Relaxed point defects in MgCa3S4 (R-3m)

Each is one defect in a periodic cell, named by the atoms that it adds and removes. Nearby atoms may have rearranged, and its site needn't be the most stable one. Unless it was free, the lattice is the bulk crystal's, which may come from another functional.

S in place of one Ca atom (Ca20Mg7S29, charge +1, atomic moments summing to 0.7 μB), loosely relaxed in r2SCAN:
56
Lattice="-9.8532 3.4133 0 -1.9706 10.2398 0 -1.9706 -1.1378 -12.8827" pbc="T T T"
Mg -11.737 2.316 -12.778
Mg -3.957 2.566 -12.772
Mg -6.098 5.675 -12.849
Mg -11.586 8.974 -12.754
Mg -7.95 8.968 -12.842
S -5.847 1.118 -11.57
S -11.886 4.57 -11.527
S -3.931 4.688 -11.509
S -5.908 7.962 -11.483
S -11.826 11.328 -11.519
S -7.897 4.503 -11.44
S -9.823 7.923 -11.386
Ca -3.953 -0.009 -9.778
Ca -9.858 3.41 -9.769
Ca -5.906 3.409 -9.775
Ca -9.82 10.254 -9.758
Ca -11.825 6.827 -9.736
Ca -7.854 6.808 -9.732
Ca -3.937 6.858 -9.75
S -7.877 2.276 -8.136
S -3.942 2.278 -8.142
S -9.859 5.68 -8.119
S -5.882 5.691 -8.125
S -11.807 9.111 -8.127
S -7.872 9.101 -8.115
S -3.934 9.118 -8.129
Ca -7.84 4.574 -6.482
Ca -9.842 7.967 -6.45
Ca -5.903 1.137 -6.447
Ca -1.986 1.121 -6.425
Ca -3.925 4.553 -6.449
Ca -5.874 7.989 -6.405
Ca -11.834 11.382 -6.426
S -5.907 3.427 -4.781
S -1.959 3.392 -4.763
S -9.782 3.46 -4.842
S -7.87 6.835 -4.786
S -3.923 6.806 -4.798
S -9.857 10.24 -4.763
S -5.926 10.26 -4.788
Ca -3.978 2.239 -3.173
Ca -7.871 2.304 -3.179
Ca -9.806 5.696 -3.171
Ca -2.011 5.674 -3.184
Ca -5.879 5.735 -3.135
Ca -7.838 9.099 -3.137
S -3.685 9.249 -2.753
S -1.954 0.739 -1.606
S -2.314 8.176 -1.606
S -7.914 4.527 -1.437
S -3.932 4.516 -1.433
S -9.911 7.992 -1.426
S -7.926 11.347 -1.422
S -6.031 7.889 -1.337
Mg -5.904 3.39 -0.027
Mg -7.905 6.763 -0.002

S in place of one Ca atom (Ca20Mg7S29, charge -1, atomic moments summing to 0.7 μB), relaxed in r2SCAN:
56
Lattice="-9.8532 3.4133 0 -1.9706 10.2398 0 -1.9706 -1.1378 -12.8827" pbc="T T T"
Mg -11.684 8.993 -12.853
S -5.938 1.145 -11.458
S -3.983 4.565 -11.521
S -5.943 7.976 -11.494
S -7.922 4.53 -11.43
S -11.819 4.616 -11.422
S -9.865 7.965 -11.441
S -11.784 11.4 -11.438
Ca -3.975 0.003 -9.795
Ca -9.866 3.423 -9.753
Ca -5.926 3.406 -9.791
Ca -7.902 6.834 -9.784
Ca -3.955 6.841 -9.835
Ca -11.85 6.851 -9.769
Ca -9.851 10.254 -9.774
S -5.925 5.7 -8.168
S -3.967 9.101 -8.155
S -7.899 2.282 -8.119
S -3.955 2.26 -8.148
S -9.878 5.71 -8.122
S -11.835 9.121 -8.144
S -7.901 9.099 -8.128
Ca -3.958 4.52 -6.51
Ca -7.88 4.576 -6.466
Ca -9.874 7.977 -6.457
Ca -7.904 11.382 -6.452
Ca -1.987 1.083 -6.417
Ca -5.911 7.989 -6.43
Ca -11.877 11.404 -6.413
S -9.795 3.46 -4.862
S -3.989 6.718 -4.949
S -5.979 10.264 -4.856
S -5.901 3.432 -4.797
S -1.985 3.38 -4.826
S -7.909 6.853 -4.802
S -9.896 10.252 -4.765
Ca -7.886 2.362 -3.205
Ca -9.888 5.642 -3.151
Ca -2.048 5.62 -3.212
Ca -5.891 5.773 -3.159
Ca -7.838 9.122 -3.152
Ca -3.922 2.195 -3.15
S -3.1 8.033 -2.377
S -9.89 8.017 -1.468
S -7.889 11.386 -1.45
S -1.975 1.28 -1.372
S -4.007 4.539 -1.447
S -7.87 4.625 -1.449
S -6.03 7.945 -1.356
S -11.469 11.748 -1.028
Mg -2.033 3.449 -0.056
Mg -5.846 10.258 -0.091
Mg -0.072 0.323 -0.006
Mg -5.94 3.392 -0.024
Mg -4.169 6.748 -0.001
Mg -7.915 6.846 -0.028

S in place of one Ca atom (Ca20Mg7S29, charge -3, atomic moments summing to 0.6 μB), relaxed in r2SCAN:
56
Lattice="-9.8532 3.4133 0 -1.9706 10.2398 0 -1.9706 -1.1378 -12.8827" pbc="T T T"
Mg -9.969 5.638 -12.873
Mg -7.857 2.232 -12.843
Mg -3.928 2.667 -12.775
S -5.917 7.952 -11.57
S -7.874 4.517 -11.426
S -3.95 4.615 -11.351
S -9.873 7.972 -11.43
S -11.763 11.351 -11.436
S -5.968 1.252 -11.347
S -11.747 4.692 -11.307
Ca -3.942 0.045 -9.891
Ca -9.85 3.404 -9.804
Ca -7.896 6.823 -9.845
Ca -3.908 6.875 -9.812
Ca -9.833 10.239 -9.796
Ca -5.934 3.429 -9.734
Ca -11.792 6.867 -9.714
S -7.871 9.065 -8.17
S -3.96 9.095 -8.153
S -7.912 2.267 -8.118
S -3.933 2.267 -8.114
S -9.821 5.687 -8.102
S -5.892 5.72 -8.147
S -11.816 9.116 -8.084
Ca -7.82 4.542 -6.465
Ca -7.936 11.373 -6.504
Ca -1.96 1.056 -6.405
Ca -3.936 4.513 -6.426
Ca -9.829 7.931 -6.441
Ca -5.898 7.948 -6.419
Ca -11.864 11.365 -6.396
S -9.694 3.403 -4.954
S -6.071 10.234 -5.01
S -5.874 3.347 -4.766
S -1.946 3.354 -4.788
S -3.961 6.732 -4.833
S -7.9 6.776 -4.779
S -9.858 10.18 -4.8
Ca -9.888 12.443 -3.152
Ca -3.763 2.028 -3.087
Ca -9.975 5.474 -3.077
Ca -5.913 5.643 -3.133
Ca -2.007 5.673 -3.139
Ca -7.783 9.046 -3.143
S -4.059 10.008 -2.5
S -9.824 7.996 -1.459
S -7.969 4.409 -1.428
S -3.98 4.57 -1.428
S -7.773 11.333 -1.44
S -6.125 7.705 -1.334
S -1.788 7.734 -1.348
S -1.897 1.718 -0.954
Mg -2.276 10.022 -0.482
Mg -5.671 10.062 -0.409
Mg -4.001 6.826 -0.134
Mg -9.731 10.227 -0.016

S in place of one Mg atom (Ca21Mg6S29, charge +2), loosely relaxed in r2SCAN:
56
Lattice="-9.8532 3.4133 0 -1.9706 10.2398 0 -1.9706 -1.1378 -12.8827" pbc="T T T"
Mg -11.807 9.065 -12.853
Mg -3.959 2.322 -12.848
S -4.159 9.014 -12.813
S -5.689 8.096 -11.569
S -5.929 1.127 -11.476
S -11.859 4.408 -11.533
S -7.875 4.583 -11.455
S -3.944 4.553 -11.457
S -11.939 11.405 -11.524
S -9.847 7.951 -11.436
Ca -9.856 3.396 -9.758
Ca -5.928 3.411 -9.771
Ca -9.841 10.238 -9.756
Ca -3.961 0.048 -9.707
Ca -11.843 6.844 -9.744
Ca -7.962 6.776 -9.698
Ca -3.903 6.8 -9.708
S -7.893 2.268 -8.119
S -3.946 2.293 -8.108
S -9.889 5.675 -8.11
S -5.924 5.704 -8.133
S -11.805 9.094 -8.101
S -7.885 9.086 -8.126
S -3.948 9.099 -8.107
Ca -1.985 1.128 -6.427
Ca -7.891 4.549 -6.437
Ca -3.945 4.552 -6.437
Ca -9.855 7.961 -6.41
Ca -5.91 7.96 -6.437
Ca -11.821 11.382 -6.429
Ca -7.897 11.378 -6.435
S -9.861 3.417 -4.759
S -5.92 3.422 -4.777
S -7.875 6.831 -4.768
S -3.925 6.817 -4.757
S -1.973 3.385 -4.737
S -9.864 10.249 -4.738
S -5.922 10.243 -4.749
Ca -4 2.29 -3.158
Ca -3.962 9.081 -3.151
Ca -7.882 2.313 -3.109
Ca -1.959 5.642 -3.139
Ca -9.806 5.691 -3.104
Ca -5.907 5.704 -3.12
Ca -7.892 9.095 -3.098
S -3.917 4.52 -1.434
S -7.854 4.573 -1.415
S -9.868 7.976 -1.39
S -5.882 7.98 -1.38
S -7.89 11.385 -1.419
S -1.856 1.025 -1.295
S -2.016 8.094 -1.309
Mg -5.927 3.442 -0.027
Mg -3.975 6.696 -0.037
Mg -7.838 6.808 -0.046
Mg -6.057 10.272 -0.026

S in place of one Mg atom (Ca21Mg6S29, charge -2), relaxed in r2SCAN:
56
Lattice="-9.8532 3.4133 0 -1.9706 10.2398 0 -1.9706 -1.1378 -12.8827" pbc="T T T"
S -4.63 8.819 -11.695
S -6.328 7.664 -11.626
S -5.809 1.148 -11.474
S -7.873 4.523 -11.47
S -3.938 4.597 -11.475
S -9.816 8.004 -11.478
S -11.711 4.888 -11.399
S -11.497 11.266 -11.412
Ca -9.907 3.36 -9.919
Ca -3.883 6.924 -9.904
Ca -3.837 0.075 -9.83
Ca -5.888 3.433 -9.825
Ca -11.812 6.963 -9.766
Ca -9.717 10.229 -9.765
Ca -7.981 6.757 -9.71
S -7.859 2.309 -8.125
S -3.925 2.32 -8.108
S -9.881 5.671 -8.085
S -5.892 5.713 -8.142
S -7.811 9.086 -8.109
S -3.914 9.117 -8.072
S -11.789 9.167 -8.092
Ca -5.894 1.151 -6.464
Ca -7.881 4.56 -6.454
Ca -3.928 4.584 -6.467
Ca -1.973 1.137 -6.436
Ca -9.84 7.975 -6.446
Ca -5.881 7.962 -6.443
Ca -11.799 11.412 -6.445
S -9.849 3.424 -4.765
S -5.927 3.422 -4.819
S -1.958 3.41 -4.808
S -7.895 6.828 -4.806
S -3.916 6.841 -4.799
S -5.908 10.234 -4.793
S -9.837 10.26 -4.805
Ca -3.978 2.299 -3.154
Ca -1.954 5.65 -3.136
Ca -5.9 5.7 -3.15
Ca -7.897 9.1 -3.137
Ca -9.85 5.641 -3.014
Ca -3.906 9.122 -3.016
Ca -9.906 12.543 -3.02
S -2.12 1.213 -1.521
S -3.949 4.533 -1.459
S -7.763 4.617 -1.485
S -1.978 7.801 -1.505
S -5.962 7.949 -1.531
S -9.84 7.967 -1.461
S -7.897 11.375 -1.482
Mg -3.906 6.706 -0.123
Mg -5.986 10.303 -0.097
Mg -1.88 3.338 -0.014
Mg -5.95 3.428 -0.029
Mg -7.867 6.826 -0.027
Mg -9.876 10.307 -0.009

S in place of one Mg atom (Ca21Mg6S29, charge -4), relaxed in r2SCAN:
56
Lattice="-9.8532 3.4133 0 -1.9706 10.2398 0 -1.9706 -1.1378 -12.8827" pbc="T T T"
Mg -7.922 2.223 -12.881
Mg -9.864 5.695 -12.868
Mg -11.81 9.08 -12.87
Mg -7.891 9.083 -12.862
S -3.933 9.147 -11.688
S -5.812 1.161 -11.49
S -7.927 4.435 -11.497
S -4.026 4.639 -11.49
S -9.839 7.956 -11.476
S -11.833 5.213 -11.435
S -6.438 7.648 -11.433
S -11.301 11.033 -11.426
Ca -3.74 -0.08 -10.106
Ca -10.037 3.3 -10.075
Ca -3.957 7.064 -10.122
Ca -5.915 3.418 -9.831
Ca -8.044 6.677 -9.715
Ca -11.872 7.055 -9.702
Ca -9.649 10.174 -9.702
S -7.862 2.284 -8.112
S -3.956 2.285 -8.12
S -5.921 5.67 -8.116
S -7.812 9.04 -8.059
S -9.945 5.664 -8.049
S -3.942 9.106 -8.03
S -11.803 9.199 -8.043
Ca -5.893 1.131 -6.478
Ca -2.009 1.118 -6.46
Ca -7.905 4.545 -6.476
Ca -3.946 4.568 -6.484
Ca -5.879 7.938 -6.468
Ca -11.816 11.428 -6.459
Ca -9.853 7.967 -6.44
S -9.857 3.426 -4.756
S -5.935 3.411 -4.816
S -1.972 3.399 -4.802
S -7.896 6.81 -4.799
S -3.927 6.841 -4.795
S -5.909 10.221 -4.79
S -9.843 10.266 -4.8
Ca -3.974 2.292 -3.136
Ca -5.887 5.695 -3.134
Ca -1.975 5.665 -3.137
Ca -7.884 9.101 -3.146
Ca -9.853 5.638 -2.992
Ca -3.9 9.137 -2.986
Ca -9.904 12.537 -2.994
S -2.108 1.224 -1.508
S -3.945 4.548 -1.465
S -7.756 4.617 -1.514
S -1.979 7.813 -1.511
S -9.844 8.004 -1.529
S -5.953 7.954 -1.524
S -7.864 11.347 -1.517
Mg -1.941 3.434 -0.006
Mg -3.97 6.852 -0.01

S in place of one Mg atom (Ca21Mg6S29, charge -3, atomic moments summing to 0.6 μB), loosely relaxed in r2SCAN:
56
Lattice="-9.8532 3.4133 0 -1.9706 10.2398 0 -1.9706 -1.1378 -12.8827" pbc="T T T"
S -11.607 2.598 -11.702
S -5.861 1.133 -11.474
S -7.936 4.45 -11.481
S -4.018 4.633 -11.473
S -11.918 5.11 -11.474
S -9.841 7.918 -11.476
S -6.304 7.719 -11.44
S -11.432 11.023 -11.433
Ca -3.95 7.076 -10.083
Ca -3.773 -0.079 -10.041
Ca -9.913 3.339 -9.871
Ca -5.904 3.41 -9.825
Ca -7.996 6.714 -9.745
Ca -11.871 7.01 -9.723
Ca -9.7 10.164 -9.727
S -7.866 2.272 -8.112
S -3.947 2.267 -8.125
S -9.92 5.662 -8.076
S -5.907 5.68 -8.132
S -7.82 9.051 -8.087
S -11.823 9.18 -8.068
S -3.944 9.097 -8.036
Ca -7.889 4.546 -6.465
Ca -3.951 4.561 -6.483
Ca -5.892 7.938 -6.46
Ca -7.865 11.363 -6.473
Ca -2 1.117 -6.445
Ca -9.854 7.97 -6.445
Ca -11.819 11.407 -6.442
S -9.854 3.422 -4.762
S -5.932 3.406 -4.817
S -1.976 3.399 -4.811
S -7.899 6.812 -4.804
S -3.929 6.835 -4.8
S -5.912 10.218 -4.79
S -9.846 10.258 -4.801
Ca -3.979 2.283 -3.134
Ca -5.884 5.702 -3.146
Ca -1.976 5.663 -3.139
Ca -7.889 9.096 -3.14
Ca -9.862 5.642 -3.01
Ca -3.904 9.13 -2.998
Ca -9.903 12.532 -3.007
S -2.111 1.217 -1.498
S -3.958 4.548 -1.457
S -7.748 4.626 -1.534
S -1.981 7.814 -1.497
S -9.854 7.99 -1.518
S -5.947 7.955 -1.498
S -7.88 11.346 -1.503
Mg -2.027 3.434 -0.056
Mg -6.001 3.366 -0.006
Mg -7.899 6.793 -0.011
Mg -3.962 6.848 -0.021
Mg -9.854 10.183 -0.018
Mg -5.912 10.216 -0.005

Ca in place of one S atom (Ca22Mg7S27, charge +2), loosely relaxed in r2SCAN:
56
Lattice="-9.8532 3.4133 0 -1.9706 10.2398 0 -1.9706 -1.1378 -12.8827" pbc="T T T"
Mg -3.867 2.206 -12.865
Mg -9.835 5.796 -12.866
Mg -11.934 9.073 -12.864
Mg -11.214 2.652 -12.793
Mg -5.9 4.99 -12.81
Mg -8.512 9.43 -12.82
Ca -5.904 7.975 -12.676
S -5.931 1.145 -11.443
S -7.903 4.512 -11.439
S -3.934 4.501 -11.413
S -11.786 4.598 -11.412
S -9.909 7.996 -11.414
S -11.792 11.371 -11.438
Ca -9.848 3.411 -9.677
Ca -5.924 3.402 -9.685
Ca -11.823 6.833 -9.69
Ca -7.863 6.84 -9.716
Ca -3.961 6.838 -9.717
Ca -5.912 10.214 -9.712
Ca -9.854 10.253 -9.678
S -7.887 2.282 -8.071
S -3.948 2.258 -8.098
S -9.839 5.701 -8.093
S -5.912 5.678 -8.088
S -11.837 9.114 -8.09
S -7.892 9.105 -8.081
S -3.935 9.104 -8.08
Ca -5.915 7.954 -6.45
Ca -1.976 1.146 -6.439
Ca -3.941 4.538 -6.427
Ca -7.876 4.565 -6.417
Ca -9.859 7.968 -6.415
Ca -11.821 11.382 -6.428
Ca -7.896 11.377 -6.419
S -9.871 3.441 -4.772
S -5.913 3.414 -4.761
S -1.974 3.399 -4.754
S -7.87 6.839 -4.75
S -3.919 6.826 -4.772
S -5.929 10.213 -4.779
S -9.869 10.245 -4.748
Ca -3.951 2.209 -3.175
Ca -7.942 2.316 -3.173
Ca -5.855 5.715 -3.168
Ca -3.948 9.106 -3.219
Ca -9.85 5.715 -3.126
Ca -1.958 5.667 -3.125
Ca -7.908 9.1 -3.123
S -3.919 4.373 -1.493
S -7.752 4.662 -1.497
S -8.051 11.45 -1.501
S -1.937 1.095 -1.36
S -2.04 7.944 -1.36
S -9.856 7.967 -1.395
S -5.893 8.027 -1.35
Mg -5.914 3.41 0.001

Ca in place of one S atom (Ca22Mg7S27, charge +4), loosely relaxed in r2SCAN:
56
Lattice="-9.8532 3.4133 0 -1.9706 10.2398 0 -1.9706 -1.1378 -12.8827" pbc="T T T"
Mg -3.869 2.19 -12.875
Mg -9.813 5.802 -12.88
Ca -5.908 7.946 -12.622
S -5.895 1.085 -11.456
S -7.843 4.6 -11.456
S -11.902 11.393 -11.46
S -11.837 4.534 -11.401
S -3.97 4.578 -11.404
S -9.816 7.982 -11.409
Ca -9.854 3.398 -9.703
Ca -5.939 3.425 -9.701
Ca -11.824 6.835 -9.708
Ca -9.836 10.258 -9.7
Ca -3.952 0.185 -9.577
Ca -8.05 6.735 -9.571
Ca -3.776 6.731 -9.571
S -5.913 5.729 -8.154
S -3.978 9.083 -8.161
S -7.89 2.285 -8.099
S -3.957 2.344 -8.058
S -7.853 9.084 -8.15
S -9.918 5.648 -8.049
S -11.754 9.077 -8.048
Ca -2.008 1.132 -6.401
Ca -7.876 4.557 -6.416
Ca -3.929 4.564 -6.393
Ca -9.834 7.952 -6.377
Ca -5.913 7.955 -6.445
Ca -11.809 11.397 -6.423
Ca -7.914 11.375 -6.417
S -9.88 3.449 -4.774
S -5.915 3.417 -4.78
S -3.902 6.839 -4.776
S -5.947 10.195 -4.775
S -1.969 3.391 -4.733
S -7.855 6.835 -4.747
S -9.872 10.245 -4.745
Ca -3.969 2.188 -3.211
Ca -7.948 2.333 -3.205
Ca -5.831 5.713 -3.203
Ca -3.948 9.103 -3.233
Ca -9.833 5.723 -3.132
Ca -1.952 5.661 -3.129
Ca -7.922 9.095 -3.128
S -3.904 4.306 -1.514
S -7.706 4.704 -1.511
S -8.105 11.464 -1.511
S -9.855 7.967 -1.357
S -1.902 1.011 -1.274
S -2.11 7.958 -1.295
S -5.841 8.069 -1.287
Mg -3.901 6.091 -0.051
Mg -5.918 3.416 -0.049
Mg -9.256 3.829 -0.042
Mg -9.976 10.224 0
Mg -6.558 10.575 -0.045

Ca in place of one S atom (Ca22Mg7S27, charge -2), relaxed in r2SCAN:
56
Lattice="-9.8532 3.4133 0 -1.9706 10.2398 0 -1.9706 -1.1378 -12.8827" pbc="T T T"
Mg -3.84 2.21 -12.873
Mg -7.891 2.268 -12.876
Mg -9.841 5.789 -12.872
Mg -11.925 9.056 -12.87
Ca -5.928 7.963 -12.849
Mg -8.473 9.452 -12.573
Mg -11.259 2.567 -12.517
Mg -5.926 5.039 -12.536
S -5.931 1.344 -11.429
S -8.065 4.385 -11.43
S -3.836 4.372 -11.422
S -11.707 4.753 -11.424
S -10.044 7.951 -11.42
S -11.586 11.253 -11.444
Ca -3.911 -0.031 -9.91
Ca -7.854 6.837 -9.897
Ca -4.004 6.857 -9.935
Ca -9.906 3.38 -9.66
Ca -5.928 3.457 -9.664
Ca -9.809 10.229 -9.652
Ca -11.829 6.844 -9.643
S -3.962 2.245 -8.095
S -7.881 2.279 -8.06
S -9.821 5.689 -8.09
S -5.91 5.727 -8.111
S -11.843 9.136 -8.088
S -7.851 9.088 -8.108
S -3.974 9.081 -8.095
Ca -1.97 1.136 -6.484
Ca -7.861 4.577 -6.455
Ca -3.955 4.552 -6.474
Ca -9.846 7.971 -6.473
Ca -5.924 7.958 -6.473
Ca -11.847 11.381 -6.462
Ca -7.881 11.357 -6.457
S -9.852 3.439 -4.797
S -5.911 3.416 -4.764
S -1.977 3.415 -4.796
S -7.888 6.832 -4.774
S -3.947 6.809 -4.791
S -5.914 10.243 -4.798
S -9.87 10.253 -4.782
Ca -7.894 9.111 -3.155
Ca -3.935 9.098 -3.242
Ca -3.936 2.246 -3.142
Ca -9.859 5.698 -3.133
Ca -5.895 5.709 -3.123
Ca -1.971 5.679 -3.139
Ca -9.892 12.531 -3.14
S -1.958 1.183 -1.475
S -3.944 4.49 -1.455
S -7.838 4.586 -1.453
S -1.946 7.912 -1.468
S -9.851 7.973 -1.466
S -5.979 8.01 -1.482
S -7.95 11.42 -1.478

Ca in place of one S atom (Ca22Mg7S27, charge +3, atomic moments summing to 0.2 μB), relaxed in r2SCAN:
56
Lattice="-9.8532 3.4133 0 -1.9706 10.2398 0 -1.9706 -1.1378 -12.8827" pbc="T T T"
Mg -3.864 2.193 -12.868
Mg -9.82 5.813 -12.869
Mg -11.944 9.077 -12.875
Ca -5.894 7.935 -12.642
S -5.922 1.095 -11.457
S -7.84 4.574 -11.461
S -11.889 11.412 -11.469
S -3.954 4.537 -11.401
S -11.805 4.585 -11.393
S -9.876 7.996 -11.402
Ca -9.841 3.421 -9.689
Ca -5.926 3.402 -9.688
Ca -11.826 6.837 -9.683
Ca -9.868 10.263 -9.689
Ca -3.948 0.069 -9.633
Ca -7.948 6.8 -9.631
Ca -3.88 6.793 -9.623
S -7.889 2.285 -8.086
S -3.952 2.295 -8.076
S -9.872 5.684 -8.071
S -5.915 5.693 -8.106
S -11.805 9.097 -8.067
S -7.887 9.104 -8.103
S -3.947 9.103 -8.105
Ca -1.987 1.139 -6.429
Ca -3.94 4.547 -6.415
Ca -7.878 4.563 -6.417
Ca -9.848 7.964 -6.402
Ca -5.915 7.955 -6.441
Ca -11.818 11.389 -6.429
Ca -7.901 11.375 -6.419
S -9.877 3.445 -4.77
S -5.915 3.411 -4.766
S -1.972 3.387 -4.75
S -3.909 6.828 -4.777
S -5.929 10.202 -4.773
S -7.864 6.839 -4.749
S -9.874 10.25 -4.748
Ca -3.956 2.186 -3.198
Ca -7.953 2.325 -3.186
Ca -5.837 5.72 -3.194
Ca -3.942 9.095 -3.22
Ca -9.835 5.722 -3.131
Ca -1.955 5.65 -3.135
Ca -7.92 9.101 -3.13
S -3.913 4.313 -1.52
S -7.71 4.696 -1.515
S -8.086 11.462 -1.514
S -9.855 7.964 -1.373
S -1.865 1.035 -1.288
S -2.094 7.897 -1.325
S -5.882 8.082 -1.306
Mg -5.922 3.41 -0.028
Mg -9.266 3.875 -0.007
Mg -3.878 6.079 -0.023
Mg -6.567 10.551 -0.01

Ca in place of one S atom (Ca22Mg7S27, charge +1, atomic moments summing to 0.3 μB), relaxed in r2SCAN:
56
Lattice="-9.8532 3.4133 0 -1.9706 10.2398 0 -1.9706 -1.1378 -12.8827" pbc="T T T"
Mg -3.876 2.211 -12.863
Mg -7.882 2.267 -12.872
Mg -9.828 5.809 -12.878
Mg -11.933 9.059 -12.867
Mg -11.217 2.662 -12.775
Ca -5.871 7.952 -12.764
Mg -5.919 5.009 -12.661
Mg -8.451 9.389 -12.696
S -5.98 1.244 -11.418
S -3.895 4.4 -11.395
S -7.998 4.456 -11.422
S -11.779 4.607 -11.409
S -10.01 7.983 -11.398
S -11.793 11.355 -11.436
Ca -3.97 0.007 -9.78
Ca -7.881 6.841 -9.823
Ca -3.949 6.793 -9.77
Ca -9.871 3.4 -9.665
Ca -5.94 3.412 -9.667
Ca -11.828 6.811 -9.668
Ca -9.871 10.252 -9.681
S -7.894 2.276 -8.05
S -3.959 2.258 -8.078
S -9.834 5.695 -8.085
S -5.924 5.705 -8.107
S -11.84 9.106 -8.077
S -7.889 9.097 -8.111
S -3.967 9.09 -8.1
Ca -5.924 7.964 -6.455
Ca -1.976 1.14 -6.447
Ca -3.95 4.546 -6.431
Ca -7.87 4.574 -6.422
Ca -9.848 7.966 -6.43
Ca -11.836 11.378 -6.434
Ca -7.888 11.367 -6.42
S -9.856 3.438 -4.784
S -5.901 3.417 -4.758
S -1.972 3.409 -4.766
S -7.868 6.843 -4.761
S -3.925 6.827 -4.783
S -9.863 10.245 -4.761
S -5.917 10.231 -4.777
Ca -7.911 2.306 -3.152
Ca -3.937 9.106 -3.215
Ca -3.93 2.227 -3.131
Ca -9.84 5.715 -3.128
Ca -5.85 5.733 -3.145
Ca -1.959 5.684 -3.111
Ca -7.895 9.111 -3.112
S -3.92 4.431 -1.466
S -7.752 4.647 -1.505
S -7.987 11.438 -1.462
S -1.892 1.128 -1.394
S -9.851 7.965 -1.415
S -5.934 8.022 -1.406
S -1.958 7.962 -1.419

Mg in place of one S atom (Ca21Mg8S27, charge +2), loosely relaxed in r2SCAN:
56
Lattice="-9.8532 3.4133 0 -1.9706 10.2398 0 -1.9706 -1.1378 -12.8827" pbc="T T T"
Mg -3.885 2.21 -12.851
Mg -7.888 2.272 -12.871
Mg -5.907 5.132 -12.852
Mg -9.833 5.774 -12.852
Mg -11.352 2.574 -12.846
Mg -11.915 9.085 -12.847
Mg -8.376 9.371 -12.845
Mg -5.911 7.965 -12.68
S -5.939 1.152 -11.44
S -7.89 4.518 -11.445
S -3.945 4.498 -11.428
S -11.784 4.588 -11.422
S -9.904 8.001 -11.426
S -11.803 11.386 -11.443
Ca -3.942 -0.001 -9.767
Ca -7.889 6.829 -9.767
Ca -3.941 6.819 -9.77
Ca -9.842 3.414 -9.703
Ca -5.928 3.407 -9.703
Ca -11.824 6.834 -9.708
Ca -9.859 10.255 -9.701
S -7.887 2.281 -8.069
S -3.95 2.255 -8.106
S -9.84 5.702 -8.099
S -5.913 5.705 -8.127
S -11.84 9.116 -8.095
S -7.873 9.096 -8.124
S -3.955 9.091 -8.127
Ca -1.977 1.138 -6.442
Ca -3.945 4.542 -6.435
Ca -7.873 4.57 -6.425
Ca -9.851 7.97 -6.421
Ca -5.916 7.959 -6.449
Ca -11.83 11.383 -6.428
Ca -7.892 11.368 -6.422
S -9.867 3.439 -4.764
S -5.912 3.415 -4.762
S -3.926 6.822 -4.764
S -5.923 10.216 -4.762
S -1.974 3.401 -4.745
S -7.868 6.837 -4.738
S -9.868 10.245 -4.739
Ca -3.953 2.222 -3.151
Ca -7.927 2.311 -3.152
Ca -3.942 9.1 -3.182
Ca -9.853 5.708 -3.108
Ca -5.863 5.705 -3.146
Ca -1.961 5.68 -3.106
Ca -7.901 9.096 -3.106
S -3.916 4.406 -1.469
S -7.779 4.645 -1.472
S -8.019 11.427 -1.473
S -9.855 7.966 -1.391
S -1.946 1.008 -1.281
S -5.818 8.044 -1.276
S -2.09 8.008 -1.282

Mg in place of one S atom (Ca21Mg8S27, charge -2), loosely relaxed in r2SCAN:
56
Lattice="-9.8532 3.4133 0 -1.9706 10.2398 0 -1.9706 -1.1378 -12.8827" pbc="T T T"
Mg -3.87 2.217 -12.865
Mg -7.868 2.261 -12.864
Mg -11.92 9.07 -12.875
Mg -8.264 9.299 -12.758
Mg -5.951 5.28 -12.716
Mg -11.395 2.504 -12.638
Mg -5.846 8.002 -12.202
S -5.913 1.275 -11.462
S -8.009 4.42 -11.46
S -3.88 4.423 -11.451
S -9.993 7.975 -11.459
S -11.618 11.297 -11.461
S -11.707 4.729 -11.445
Ca -3.901 -0.007 -9.901
Ca -7.849 6.847 -9.925
Ca -3.981 6.873 -9.923
Ca -9.886 3.386 -9.721
Ca -5.935 3.457 -9.742
Ca -11.823 6.859 -9.708
Ca -9.792 10.233 -9.728
S -7.877 2.275 -8.088
S -3.953 2.251 -8.126
S -9.819 5.693 -8.125
S -5.91 5.728 -8.148
S -11.845 9.149 -8.126
S -7.852 9.09 -8.135
S -3.958 9.092 -8.115
Ca -1.966 1.137 -6.468
Ca -7.872 4.562 -6.459
Ca -3.952 4.556 -6.469
Ca -9.858 7.971 -6.478
Ca -5.921 7.962 -6.473
Ca -7.877 11.357 -6.458
Ca -11.844 11.388 -6.448
S -9.869 3.423 -4.766
S -5.921 3.407 -4.772
S -1.983 3.415 -4.783
S -7.902 6.819 -4.79
S -3.958 6.824 -4.777
S -9.863 10.245 -4.783
S -5.908 10.229 -4.777
Ca -3.937 2.244 -3.126
Ca -9.885 5.68 -3.108
Ca -5.915 5.701 -3.126
Ca -1.978 5.698 -3.126
Ca -7.892 9.083 -3.146
Ca -3.944 9.085 -3.075
Ca -9.898 12.511 -3.115
S -3.951 4.508 -1.451
S -7.861 4.575 -1.452
S -9.877 7.957 -1.467
S -7.931 11.393 -1.47
S -1.992 1.084 -1.354
S -2.002 7.928 -1.395
S -5.971 7.984 -1.438
Mg -7.867 6.916 -0.009
